Relaxed structures from a DFT study of an adlayer of CHC on Si-terminated CoSi2(111)

They can include metastable forms and reference structures, such as a clean host or a free molecule. Learned potentials proposed many of the starting structures, and made any amorphous part.

A slab (C2Co36HSi72), relaxed in rev-vdW-DF2 with the first 54 atoms held:
111
Lattice="11.3475 0 0 -5.6737 9.8272 0 0 0 30" pbc="T T F"
Si 0 2.184 6
Si 3.783 2.184 6
Si 7.565 2.184 6
Si -1.891 5.46 6
Si 1.891 5.46 6
Si 5.674 5.46 6
Si -3.782 8.735 6
Si 0 8.735 6
Si 3.783 8.735 6
Co 1.891 1.092 6.772
Co 5.674 1.092 6.772
Co 9.456 1.092 6.772
Co 0 4.368 6.772
Co 3.783 4.368 6.772
Co 7.565 4.368 6.772
Co -1.891 7.643 6.772
Co 1.891 7.643 6.772
Co 5.674 7.643 6.772
Si 0 0 7.544
Si 3.783 0 7.544
Si 7.565 0 7.544
Si -1.891 3.276 7.544
Si 1.891 3.276 7.544
Si 5.674 3.276 7.544
Si -3.783 6.552 7.544
Si 0 6.552 7.544
Si 3.783 6.552 7.544
Si 1.891 1.092 9.088
Si 5.674 1.092 9.088
Si 9.456 1.092 9.088
Si 0 4.368 9.088
Si 3.783 4.368 9.088
Si 7.565 4.368 9.088
Si -1.891 7.643 9.088
Si 1.891 7.643 9.088
Si 5.674 7.643 9.088
Co 0 0 9.861
Co 3.783 0 9.861
Co 7.565 0 9.861
Co -1.891 3.276 9.861
Co 1.891 3.276 9.861
Co 5.674 3.276 9.861
Co -3.783 6.552 9.861
Co 0 6.552 9.861
Co 3.783 6.552 9.861
Si 0 2.184 10.633
Si 3.783 2.184 10.633
Si 7.565 2.184 10.633
Si -1.891 5.46 10.633
Si 1.891 5.46 10.633
Si 5.674 5.46 10.633
Si -3.782 8.735 10.633
Si 0 8.735 10.633
Si 3.783 8.735 10.633
Si -1.865 3.264 12.185
Si 1.921 3.264 12.19
Si 5.707 3.261 12.185
Si -3.754 6.526 12.195
Si 0.024 6.53 12.195
Si 3.817 6.527 12.195
Si -5.65 9.806 12.188
Si -1.857 9.809 12.185
Si 1.922 9.826 12.196
Co 0.023 2.168 12.924
Co 3.815 2.171 12.931
Co 1.918 5.445 12.938
Co -3.756 8.72 12.923
Co 0.031 8.719 12.934
Co 3.807 8.715 12.936
Co 7.594 2.191 12.968
Co -1.87 5.441 12.951
Co 5.705 5.435 12.957
Si 1.909 1.079 13.689
Si 5.698 1.084 13.706
Si 9.478 1.079 13.703
Si 0.019 4.348 13.715
Si 3.803 4.351 13.722
Si -1.868 7.631 13.708
Si 1.914 7.628 13.718
Si 5.697 7.625 13.709
Si 7.587 4.366 13.778
Si 3.768 2.148 15.224
Si 0.04 2.155 15.224
Si -3.764 8.731 15.225
Si 0.03 8.728 15.247
Si 7.588 2.193 15.274
Si -1.867 5.43 15.267
Si 1.91 5.432 15.253
Si 5.687 5.415 15.275
Si 3.795 8.729 15.251
Co 1.903 1.065 16
Co 5.684 1.089 16
Co 9.471 1.094 15.997
Co 0.014 4.336 16.022
Co 3.793 4.338 16.034
Co -1.85 7.631 16.011
Co 1.908 7.62 16.026
Co 5.674 7.616 16.008
Co 7.585 4.414 16.155
Si 1.893 3.248 16.687
Si 0.018 6.523 16.691
Si 3.787 6.538 16.696
Si -3.757 6.674 16.651
Si -1.884 9.814 16.678
Si 1.902 9.814 16.671
Si 5.676 9.805 16.677
Si -1.797 3.206 16.806
Si 5.546 3.199 16.844
C 6.971 3.643 17.838
C 8.265 3.876 18.099
H 8.648 4.478 18.933

A slab (C2Co36HSi72), relaxed in rev-vdW-DF2 with the first 54 atoms held:
111
Lattice="11.3475 0 0 -5.6737 9.8272 0 0 0 30" pbc="T T F"
Si 0 2.184 6
Si 3.783 2.184 6
Si 7.565 2.184 6
Si -1.891 5.46 6
Si 1.891 5.46 6
Si 5.674 5.46 6
Si -3.782 8.735 6
Si 0 8.735 6
Si 3.783 8.735 6
Co 1.891 1.092 6.772
Co 5.674 1.092 6.772
Co 9.456 1.092 6.772
Co 0 4.368 6.772
Co 3.783 4.368 6.772
Co 7.565 4.368 6.772
Co -1.891 7.643 6.772
Co 1.891 7.643 6.772
Co 5.674 7.643 6.772
Si 0 0 7.544
Si 3.783 0 7.544
Si 7.565 0 7.544
Si -1.891 3.276 7.544
Si 1.891 3.276 7.544
Si 5.674 3.276 7.544
Si -3.783 6.552 7.544
Si 0 6.552 7.544
Si 3.783 6.552 7.544
Si 1.891 1.092 9.088
Si 5.674 1.092 9.088
Si 9.456 1.092 9.088
Si 0 4.368 9.088
Si 3.783 4.368 9.088
Si 7.565 4.368 9.088
Si -1.891 7.643 9.088
Si 1.891 7.643 9.088
Si 5.674 7.643 9.088
Co 0 0 9.861
Co 3.783 0 9.861
Co 7.565 0 9.861
Co -1.891 3.276 9.861
Co 1.891 3.276 9.861
Co 5.674 3.276 9.861
Co -3.783 6.552 9.861
Co 0 6.552 9.861
Co 3.783 6.552 9.861
Si 0 2.184 10.633
Si 3.783 2.184 10.633
Si 7.565 2.184 10.633
Si -1.891 5.46 10.633
Si 1.891 5.46 10.633
Si 5.674 5.46 10.633
Si -3.782 8.735 10.633
Si 0 8.735 10.633
Si 3.783 8.735 10.633
Si -1.864 3.27 12.196
Si 1.916 3.256 12.189
Si 5.705 3.258 12.188
Si -3.749 6.537 12.194
Si 0.025 6.537 12.186
Si 3.812 6.54 12.189
Si -5.637 9.806 12.193
Si -1.862 9.806 12.194
Si 1.91 9.807 12.196
Co 0.025 2.162 12.931
Co 3.809 2.169 12.927
Co 7.591 2.169 12.94
Co 1.914 5.446 12.928
Co 5.7 5.444 12.927
Co -3.75 8.717 12.943
Co 3.813 8.725 12.931
Co -1.864 5.459 12.961
Co 0.014 8.712 12.961
Si 1.916 1.079 13.714
Si 5.693 1.075 13.716
Si 9.478 1.079 13.715
Si 0.023 4.355 13.698
Si 3.807 4.354 13.697
Si 7.589 4.359 13.716
Si 1.914 7.629 13.698
Si 5.697 7.628 13.714
Si -1.876 7.634 13.772
Si 0.021 2.176 15.244
Si 3.805 2.178 15.232
Si 1.951 5.424 15.226
Si 5.69 5.442 15.232
Si 3.799 8.72 15.244
Si 7.585 2.172 15.258
Si -1.852 5.468 15.282
Si -3.766 8.726 15.256
Si 0.012 8.697 15.282
Co 1.903 1.079 16.023
Co 5.697 1.069 16.019
Co 9.479 1.078 16.022
Co 3.82 4.346 16.006
Co 0.035 4.363 15.988
Co 7.596 4.358 16.019
Co 1.911 7.615 15.989
Co 5.691 7.639 16.023
Co -1.911 7.655 16.177
Si 3.793 0.083 16.692
Si -1.864 3.265 16.68
Si 1.913 3.268 16.684
Si 5.699 3.261 16.702
Si 3.8 6.536 16.684
Si 7.498 6.5 16.692
Si -5.669 9.824 16.701
Si 1.913 9.808 16.68
Si 0.115 6.484 16.809
C -1.399 7.354 17.886
C -0.53 6.849 18.675
H -0.127 6.609 19.648

A slab (C2Co36HSi72), relaxed in rev-vdW-DF2 with the first 54 atoms held:
111
Lattice="11.3475 0 0 -5.6737 9.8272 0 0 0 30" pbc="T T F"
Si 0 2.184 6
Si 3.783 2.184 6
Si 7.565 2.184 6
Si -1.891 5.46 6
Si 1.891 5.46 6
Si 5.674 5.46 6
Si -3.782 8.735 6
Si 0 8.735 6
Si 3.783 8.735 6
Co 1.891 1.092 6.772
Co 5.674 1.092 6.772
Co 9.456 1.092 6.772
Co 0 4.368 6.772
Co 3.783 4.368 6.772
Co 7.565 4.368 6.772
Co -1.891 7.643 6.772
Co 1.891 7.643 6.772
Co 5.674 7.643 6.772
Si 0 0 7.544
Si 3.783 0 7.544
Si 7.565 0 7.544
Si -1.891 3.276 7.544
Si 1.891 3.276 7.544
Si 5.674 3.276 7.544
Si -3.783 6.552 7.544
Si 0 6.552 7.544
Si 3.783 6.552 7.544
Si 1.891 1.092 9.088
Si 5.674 1.092 9.088
Si 9.456 1.092 9.088
Si 0 4.368 9.088
Si 3.783 4.368 9.088
Si 7.565 4.368 9.088
Si -1.891 7.643 9.088
Si 1.891 7.643 9.088
Si 5.674 7.643 9.088
Co 0 0 9.861
Co 3.783 0 9.861
Co 7.565 0 9.861
Co -1.891 3.276 9.861
Co 1.891 3.276 9.861
Co 5.674 3.276 9.861
Co -3.783 6.552 9.861
Co 0 6.552 9.861
Co 3.783 6.552 9.861
Si 0 2.184 10.633
Si 3.783 2.184 10.633
Si 7.565 2.184 10.633
Si -1.891 5.46 10.633
Si 1.891 5.46 10.633
Si 5.674 5.46 10.633
Si -3.782 8.735 10.633
Si 0 8.735 10.633
Si 3.783 8.735 10.633
Si 7.546 0.002 12.199
Si -1.876 3.263 12.176
Si 1.917 3.261 12.18
Si 5.698 3.28 12.194
Si -3.756 6.534 12.175
Si 0.019 6.535 12.183
Si 3.815 6.564 12.186
Si -5.646 9.795 12.191
Si -1.88 9.805 12.191
Co 0.019 2.152 12.921
Co 3.803 2.172 12.931
Co 1.937 5.458 12.916
Co 5.698 5.472 12.94
Co 3.778 8.753 12.925
Co 7.577 2.197 12.968
Co -1.872 5.448 12.958
Co -3.757 8.697 12.969
Co -0.021 8.703 12.98
Si 0.053 4.342 13.63
Si 1.917 1.07 13.696
Si 5.685 1.082 13.714
Si 9.463 1.106 13.723
Si 3.818 4.361 13.708
Si 1.899 7.639 13.706
Si 5.66 7.656 13.715
Si 7.569 4.386 13.751
Si -1.901 7.599 13.797
Si 0.072 2.143 15.212
Si 3.801 2.172 15.245
Si -1.788 5.352 15.215
Si 1.947 5.458 15.211
Si 5.683 5.505 15.243
Si 3.729 8.804 15.226
Si 7.571 2.242 15.296
Si -3.772 8.692 15.27
Si -0.074 8.661 15.306
Co 0.102 4.317 15.902
Co 1.935 1.036 16.007
Co 5.677 1.051 16.007
Co 9.453 1.158 16.046
Co 3.828 4.378 16.02
Co 1.88 7.663 16.013
Co 5.546 7.716 16.021
Co 7.544 4.449 16.105
Co -1.943 7.44 16.206
Si 7.572 0.017 16.688
Si -0.02 0.07 16.66
Si 1.946 3.25 16.667
Si 5.659 3.228 16.652
Si 0.104 6.465 16.695
Si 3.71 6.548 16.676
Si -1.873 9.761 16.7
Si -1.717 3.262 16.814
Si 7.209 6.885 17.014
C -2.708 5.784 17.128
C 8.705 4.527 17.813
H 8.227 4.389 18.787

A slab (C2Co36HSi72), relaxed in rev-vdW-DF2 with the first 54 atoms held:
111
Lattice="11.3475 0 0 -5.6737 9.8272 0 0 0 30" pbc="T T F"
Si 0 2.184 6
Si 3.783 2.184 6
Si 7.565 2.184 6
Si -1.891 5.46 6
Si 1.891 5.46 6
Si 5.674 5.46 6
Si -3.782 8.735 6
Si 0 8.735 6
Si 3.783 8.735 6
Co 1.891 1.092 6.772
Co 5.674 1.092 6.772
Co 9.456 1.092 6.772
Co 0 4.368 6.772
Co 3.783 4.368 6.772
Co 7.565 4.368 6.772
Co -1.891 7.643 6.772
Co 1.891 7.643 6.772
Co 5.674 7.643 6.772
Si 0 0 7.544
Si 3.783 0 7.544
Si 7.565 0 7.544
Si -1.891 3.276 7.544
Si 1.891 3.276 7.544
Si 5.674 3.276 7.544
Si -3.783 6.552 7.544
Si 0 6.552 7.544
Si 3.783 6.552 7.544
Si 1.891 1.092 9.088
Si 5.674 1.092 9.088
Si 9.456 1.092 9.088
Si 0 4.368 9.088
Si 3.783 4.368 9.088
Si 7.565 4.368 9.088
Si -1.891 7.643 9.088
Si 1.891 7.643 9.088
Si 5.674 7.643 9.088
Co 0 0 9.861
Co 3.783 0 9.861
Co 7.565 0 9.861
Co -1.891 3.276 9.861
Co 1.891 3.276 9.861
Co 5.674 3.276 9.861
Co -3.783 6.552 9.861
Co 0 6.552 9.861
Co 3.783 6.552 9.861
Si 0 2.184 10.633
Si 3.783 2.184 10.633
Si 7.565 2.184 10.633
Si -1.891 5.46 10.633
Si 1.891 5.46 10.633
Si 5.674 5.46 10.633
Si -3.782 8.735 10.633
Si 0 8.735 10.633
Si 3.783 8.735 10.633
Si -1.864 3.251 12.195
Si 1.915 3.255 12.195
Si 5.708 3.252 12.195
Si -3.759 6.53 12.188
Si 0.034 6.534 12.185
Si 3.813 6.551 12.196
Si -5.648 9.816 12.185
Si -1.862 9.816 12.19
Si 1.924 9.813 12.185
Co 3.809 2.17 12.937
Co -1.864 5.445 12.923
Co 1.923 5.444 12.934
Co 5.698 5.44 12.936
Co -3.76 8.72 12.924
Co 0.032 8.723 12.931
Co 0.021 2.165 12.951
Co 7.596 2.159 12.957
Co 3.811 8.743 12.968
Si 1.91 1.073 13.715
Si 5.694 1.076 13.722
Si 7.588 4.349 13.708
Si 0.023 4.356 13.708
Si 3.805 4.353 13.718
Si -1.874 7.631 13.689
Si 1.916 7.636 13.706
Si 5.695 7.631 13.703
Si 9.478 1.091 13.778
Si -1.873 5.457 15.225
Si 1.92 5.453 15.247
Si -3.743 8.707 15.224
Si -0.015 8.701 15.224
Si 7.577 2.14 15.275
Si 0.023 2.156 15.267
Si 3.8 2.157 15.253
Si 5.686 5.454 15.251
Si 3.805 8.746 15.274
Co 1.905 1.061 16.022
Co 5.684 1.063 16.034
Co 3.799 4.346 16.026
Co 7.565 4.342 16.008
Co 0.041 4.357 16.011
Co -1.88 7.618 16
Co 1.901 7.641 16.001
Co 5.688 7.647 15.997
Co 9.476 1.14 16.154
Si 1.909 3.249 16.691
Si 5.678 3.263 16.696
Si -1.867 3.4 16.651
Si 0.007 6.54 16.678
Si 3.793 6.54 16.671
Si 7.567 6.53 16.677
Si -1.89 9.8 16.687
Si -5.58 9.759 16.807
Si 1.764 9.752 16.844
C 8.861 0.372 17.838
C 10.156 0.605 18.097
H 10.538 1.213 18.928

A slab (C2Co36HSi72), relaxed in rev-vdW-DF2 with the first 54 atoms held:
111
Lattice="11.3475 0 0 -5.6737 9.8272 0 0 0 30" pbc="T T F"
Si 0 2.184 6
Si 3.783 2.184 6
Si 7.565 2.184 6
Si -1.891 5.46 6
Si 1.891 5.46 6
Si 5.674 5.46 6
Si -3.782 8.735 6
Si 0 8.735 6
Si 3.783 8.735 6
Co 1.891 1.092 6.772
Co 5.674 1.092 6.772
Co 9.456 1.092 6.772
Co 0 4.368 6.772
Co 3.783 4.368 6.772
Co 7.565 4.368 6.772
Co -1.891 7.643 6.772
Co 1.891 7.643 6.772
Co 5.674 7.643 6.772
Si 0 0 7.544
Si 3.783 0 7.544
Si 7.565 0 7.544
Si -1.891 3.276 7.544
Si 1.891 3.276 7.544
Si 5.674 3.276 7.544
Si -3.783 6.552 7.544
Si 0 6.552 7.544
Si 3.783 6.552 7.544
Si 1.891 1.092 9.088
Si 5.674 1.092 9.088
Si 9.456 1.092 9.088
Si 0 4.368 9.088
Si 3.783 4.368 9.088
Si 7.565 4.368 9.088
Si -1.891 7.643 9.088
Si 1.891 7.643 9.088
Si 5.674 7.643 9.088
Co 0 0 9.861
Co 3.783 0 9.861
Co 7.565 0 9.861
Co -1.891 3.276 9.861
Co 1.891 3.276 9.861
Co 5.674 3.276 9.861
Co -3.783 6.552 9.861
Co 0 6.552 9.861
Co 3.783 6.552 9.861
Si 0 2.184 10.633
Si 3.783 2.184 10.633
Si 7.565 2.184 10.633
Si -1.891 5.46 10.633
Si 1.891 5.46 10.633
Si 5.674 5.46 10.633
Si -3.782 8.735 10.633
Si 0 8.735 10.633
Si 3.783 8.735 10.633
Si -1.866 3.255 12.19
Si 1.928 3.26 12.187
Si 5.708 3.271 12.196
Si -3.759 6.537 12.185
Si 0.026 6.54 12.187
Si 3.818 6.54 12.195
Si -5.648 9.807 12.186
Si -1.878 9.804 12.196
Si 1.923 9.808 12.196
Co 0.031 2.167 12.926
Co 3.816 2.171 12.934
Co 7.592 2.169 12.937
Co -1.871 5.446 12.927
Co 1.916 5.447 12.924
Co 0.022 8.724 12.937
Co 5.705 5.457 12.955
Co -3.778 8.712 12.967
Co 3.812 8.72 12.953
Si 1.915 1.081 13.7
Si 5.698 1.082 13.718
Si 9.484 1.083 13.717
Si 0.023 4.355 13.691
Si 3.808 4.36 13.708
Si 7.589 4.358 13.723
Si -1.876 7.629 13.704
Si 1.912 7.633 13.71
Si 5.684 7.627 13.777
Si 0.023 2.199 15.227
Si -1.835 5.431 15.221
Si 1.905 5.444 15.226
Si 0.013 8.729 15.249
Si 3.802 2.163 15.252
Si 7.599 2.179 15.253
Si 5.723 5.46 15.275
Si -3.783 8.717 15.273
Si 3.814 8.737 15.269
Co 1.901 1.073 15.994
Co 5.704 1.085 16.026
Co 9.495 1.088 16.024
Co 3.821 4.349 16.008
Co 0.034 4.36 16.001
Co 7.603 4.361 16.034
Co -1.878 7.623 15.997
Co 1.9 7.653 16.013
Co 5.642 7.607 16.156
Si 7.593 0.005 16.697
Si -1.856 3.268 16.689
Si 1.92 3.265 16.676
Si 5.698 3.264 16.692
Si 0.019 6.542 16.679
Si 3.68 6.483 16.655
Si -1.872 9.817 16.671
Si 0.03 0.094 16.811
Si -3.641 6.452 16.84
C 6.614 7.467 17.838
C 5.768 8.473 18.1
H 5.056 8.502 18.936

A slab (C6Co36H3Si72), relaxed in rev-vdW-DF2 with the first 54 atoms held:
117
Lattice="11.3475 0 0 -5.6737 9.8272 0 0 0 30" pbc="T T F"
Si 0 2.184 6
Si 3.783 2.184 6
Si 7.565 2.184 6
Si -1.891 5.46 6
Si 1.891 5.46 6
Si 5.674 5.46 6
Si -3.782 8.735 6
Si 0 8.735 6
Si 3.783 8.735 6
Co 1.891 1.092 6.772
Co 5.674 1.092 6.772
Co 9.456 1.092 6.772
Co 0 4.368 6.772
Co 3.783 4.368 6.772
Co 7.565 4.368 6.772
Co -1.891 7.643 6.772
Co 1.891 7.643 6.772
Co 5.674 7.643 6.772
Si 0 0 7.544
Si 3.783 0 7.544
Si 7.565 0 7.544
Si -1.891 3.276 7.544
Si 1.891 3.276 7.544
Si 5.674 3.276 7.544
Si -3.783 6.552 7.544
Si 0 6.552 7.544
Si 3.783 6.552 7.544
Si 1.891 1.092 9.088
Si 5.674 1.092 9.088
Si 9.456 1.092 9.088
Si 0 4.368 9.088
Si 3.783 4.368 9.088
Si 7.565 4.368 9.088
Si -1.891 7.643 9.088
Si 1.891 7.643 9.088
Si 5.674 7.643 9.088
Co 0 0 9.861
Co 3.783 0 9.861
Co 7.565 0 9.861
Co -1.891 3.276 9.861
Co 1.891 3.276 9.861
Co 5.674 3.276 9.861
Co -3.783 6.552 9.861
Co 0 6.552 9.861
Co 3.783 6.552 9.861
Si 0 2.184 10.633
Si 3.783 2.184 10.633
Si 7.565 2.184 10.633
Si -1.891 5.46 10.633
Si 1.891 5.46 10.633
Si 5.674 5.46 10.633
Si -3.782 8.735 10.633
Si 0 8.735 10.633
Si 3.783 8.735 10.633
Si 7.569 0.002 12.19
Si 5.689 3.243 12.185
Si -1.887 3.277 12.19
Si 1.903 3.257 12.185
Si 3.794 6.533 12.185
Si 7.58 6.519 12.185
Si 0.004 6.553 12.19
Si -5.662 9.809 12.185
Si -1.876 9.795 12.185
Co 0.001 2.17 12.926
Co 3.794 2.151 12.929
Co 1.892 5.445 12.926
Co 5.685 5.427 12.929
Co -3.771 8.703 12.929
Co 3.783 8.721 12.926
Co 7.575 2.183 12.976
Co -1.881 5.459 12.976
Co 0.01 8.735 12.977
Si 1.894 1.067 13.693
Si 9.459 1.077 13.715
Si 3.786 4.342 13.693
Si 0.003 4.352 13.715
Si 1.894 7.628 13.716
Si 5.677 7.618 13.693
Si 5.686 1.088 13.76
Si 7.577 4.364 13.76
Si -1.879 7.639 13.76
Si 0.012 2.139 15.215
Si 3.76 2.156 15.218
Si 1.904 5.415 15.215
Si 5.652 5.431 15.218
Si -3.805 8.707 15.218
Si 3.795 8.69 15.215
Si 7.574 2.178 15.283
Si -1.883 5.453 15.283
Si 0.009 8.729 15.283
Co 1.874 1.055 16.002
Co 9.461 1.058 16.019
Co 0.005 4.334 16.019
Co 3.765 4.331 16.003
Co 1.896 7.61 16.019
Co 5.656 7.606 16.002
Co 5.689 1.159 16.112
Co 7.58 4.435 16.112
Co -1.876 7.71 16.112
Si 3.736 0.068 16.71
Si 1.892 3.238 16.667
Si 5.627 3.344 16.71
Si 3.783 6.514 16.667
Si 7.518 6.619 16.71
Si 5.675 9.789 16.667
Si -1.759 3.19 16.841
Si 0.132 6.465 16.842
Si 2.023 9.741 16.842
C 6.271 0.383 17.829
C 8.163 3.659 17.83
C -1.294 6.934 17.829
C 4.981 0.648 18.075
C 6.873 3.924 18.075
C -2.584 7.199 18.075
H 4.612 1.28 18.895
H 6.503 4.555 18.895
H -2.954 7.83 18.895

A slab (C6Co36H3Si72), relaxed in rev-vdW-DF2 with the first 54 atoms held:
117
Lattice="11.3475 0 0 -5.6737 9.8272 0 0 0 30" pbc="T T F"
Si 0 2.184 6
Si 3.783 2.184 6
Si 7.565 2.184 6
Si -1.891 5.46 6
Si 1.891 5.46 6
Si 5.674 5.46 6
Si -3.782 8.735 6
Si 0 8.735 6
Si 3.783 8.735 6
Co 1.891 1.092 6.772
Co 5.674 1.092 6.772
Co 9.456 1.092 6.772
Co 0 4.368 6.772
Co 3.783 4.368 6.772
Co 7.565 4.368 6.772
Co -1.891 7.643 6.772
Co 1.891 7.643 6.772
Co 5.674 7.643 6.772
Si 0 0 7.544
Si 3.783 0 7.544
Si 7.565 0 7.544
Si -1.891 3.276 7.544
Si 1.891 3.276 7.544
Si 5.674 3.276 7.544
Si -3.783 6.552 7.544
Si 0 6.552 7.544
Si 3.783 6.552 7.544
Si 1.891 1.092 9.088
Si 5.674 1.092 9.088
Si 9.456 1.092 9.088
Si 0 4.368 9.088
Si 3.783 4.368 9.088
Si 7.565 4.368 9.088
Si -1.891 7.643 9.088
Si 1.891 7.643 9.088
Si 5.674 7.643 9.088
Co 0 0 9.861
Co 3.783 0 9.861
Co 7.565 0 9.861
Co -1.891 3.276 9.861
Co 1.891 3.276 9.861
Co 5.674 3.276 9.861
Co -3.783 6.552 9.861
Co 0 6.552 9.861
Co 3.783 6.552 9.861
Si 0 2.184 10.633
Si 3.783 2.184 10.633
Si 7.565 2.184 10.633
Si -1.891 5.46 10.633
Si 1.891 5.46 10.633
Si 5.674 5.46 10.633
Si -3.782 8.735 10.633
Si 0 8.735 10.633
Si 3.783 8.735 10.633
Si 0.012 0.005 12.186
Si -1.881 3.265 12.18
Si 1.913 3.258 12.186
Si 5.691 3.266 12.192
Si -3.768 6.542 12.188
Si 3.789 6.521 12.183
Si 0.015 6.551 12.19
Si -1.886 9.816 12.181
Si 1.92 9.805 12.18
Co 3.8 2.167 12.946
Co 7.578 2.164 12.94
Co -1.873 5.449 12.939
Co 1.893 5.436 12.942
Co 5.687 5.451 12.939
Co 0.013 8.747 12.942
Co 3.812 8.7 12.949
Co 0.01 2.194 12.961
Co -3.78 8.726 12.95
Si 1.895 1.089 13.721
Si 5.683 1.093 13.749
Si 9.47 1.069 13.692
Si 3.787 4.352 13.72
Si 7.574 4.353 13.712
Si -1.885 7.643 13.704
Si 1.899 7.628 13.691
Si 0.007 4.371 13.756
Si 5.69 7.625 13.754
Si 3.8 2.132 15.243
Si 7.559 2.136 15.233
Si -0.004 2.227 15.248
Si -1.872 5.439 15.231
Si 1.87 5.418 15.244
Si 5.661 5.455 15.234
Si -3.839 8.739 15.242
Si 3.832 8.703 15.244
Si 0.025 8.767 15.228
Co 1.886 1.101 16.025
Co 9.476 1.075 15.974
Co 7.582 4.326 16.024
Co 3.763 4.351 16.031
Co 1.913 7.633 15.976
Co -1.91 7.668 15.998
Co 5.687 1.134 16.13
Co 5.724 7.582 16.142
Co -0.009 4.422 16.153
Si 5.669 3.386 16.636
Si -3.678 6.465 16.623
Si -0.006 6.685 16.607
Si 0.021 0.131 16.816
Si 9.384 3.189 16.787
Si 3.692 6.497 16.784
Si -2.024 9.786 16.826
Si 1.984 9.765 16.752
Si 2.02 3.218 16.857
C 5.077 0.375 17.833
C 0.594 3.667 17.847
C 5.357 8.515 17.826
C 6.38 0.585 18.071
C -0.711 3.877 18.091
C 4.9 7.277 18.079
H 6.782 1.177 18.904
H -1.105 4.484 18.917
H 5.228 6.644 18.914

A slab (C6Co36H3Si72), relaxed in rev-vdW-DF2 with the first 54 atoms held:
117
Lattice="11.3475 0 0 -5.6737 9.8272 0 0 0 30" pbc="T T F"
Si 0 2.184 6
Si 3.783 2.184 6
Si 7.565 2.184 6
Si -1.891 5.46 6
Si 1.891 5.46 6
Si 5.674 5.46 6
Si -3.782 8.735 6
Si 0 8.735 6
Si 3.783 8.735 6
Co 1.891 1.092 6.772
Co 5.674 1.092 6.772
Co 9.456 1.092 6.772
Co 0 4.368 6.772
Co 3.783 4.368 6.772
Co 7.565 4.368 6.772
Co -1.891 7.643 6.772
Co 1.891 7.643 6.772
Co 5.674 7.643 6.772
Si 0 0 7.544
Si 3.783 0 7.544
Si 7.565 0 7.544
Si -1.891 3.276 7.544
Si 1.891 3.276 7.544
Si 5.674 3.276 7.544
Si -3.783 6.552 7.544
Si 0 6.552 7.544
Si 3.783 6.552 7.544
Si 1.891 1.092 9.088
Si 5.674 1.092 9.088
Si 9.456 1.092 9.088
Si 0 4.368 9.088
Si 3.783 4.368 9.088
Si 7.565 4.368 9.088
Si -1.891 7.643 9.088
Si 1.891 7.643 9.088
Si 5.674 7.643 9.088
Co 0 0 9.861
Co 3.783 0 9.861
Co 7.565 0 9.861
Co -1.891 3.276 9.861
Co 1.891 3.276 9.861
Co 5.674 3.276 9.861
Co -3.783 6.552 9.861
Co 0 6.552 9.861
Co 3.783 6.552 9.861
Si 0 2.184 10.633
Si 3.783 2.184 10.633
Si 7.565 2.184 10.633
Si -1.891 5.46 10.633
Si 1.891 5.46 10.633
Si 5.674 5.46 10.633
Si -3.782 8.735 10.633
Si 0 8.735 10.633
Si 3.783 8.735 10.633
Si 7.591 0.013 12.187
Si 5.683 3.249 12.187
Si -1.867 3.257 12.189
Si 1.904 3.26 12.185
Si 0.013 6.53 12.185
Si 3.809 6.544 12.189
Si 7.578 6.525 12.191
Si -5.654 9.816 12.183
Si -1.875 9.814 12.174
Co -1.88 5.439 12.943
Co 1.914 5.447 12.931
Co 5.69 5.426 12.948
Co -3.766 8.719 12.922
Co 0.027 8.726 12.915
Co 3.802 8.744 12.949
Co 0.021 2.163 12.956
Co 3.782 2.156 12.961
Co 7.589 2.194 12.98
Si 1.888 1.062 13.748
Si 5.689 1.086 13.701
Si 0.016 4.35 13.713
Si 3.788 4.341 13.721
Si -1.875 7.637 13.694
Si 1.906 7.639 13.693
Si 5.685 7.624 13.695
Si 9.474 1.099 13.761
Si 7.577 4.363 13.776
Si 3.736 2.119 15.245
Si -1.87 5.454 15.246
Si 1.905 5.479 15.22
Si -3.747 8.721 15.205
Si 0.008 8.707 15.19
Si 3.78 8.74 15.238
Si 0.052 2.172 15.258
Si 7.572 2.171 15.286
Si 5.653 5.404 15.259
Co 5.655 1.083 15.989
Co 3.759 4.325 16.03
Co 0.031 4.358 16.023
Co -1.855 7.641 16.011
Co 5.663 7.591 15.985
Co 1.898 7.653 16.003
Co 1.835 1.006 16.13
Co 9.47 1.155 16.112
Co 7.562 4.444 16.139
Si -3.764 6.678 16.634
Si -1.829 3.345 16.73
Si 0.01 6.543 16.669
Si 3.769 6.533 16.653
Si 5.616 9.687 16.695
Si 5.543 3.202 16.828
Si 1.868 3.377 16.843
Si -1.805 9.774 16.779
Si 1.737 9.783 16.82
C 8.821 0.406 17.838
C 2.138 1.906 17.846
C 6.972 3.633 17.819
C 10.132 0.576 18.064
C 2.622 0.673 18.078
C 8.262 3.9 18.087
H 2.3 0.009 18.892
H 10.573 1.17 18.877
H 8.612 4.515 18.928
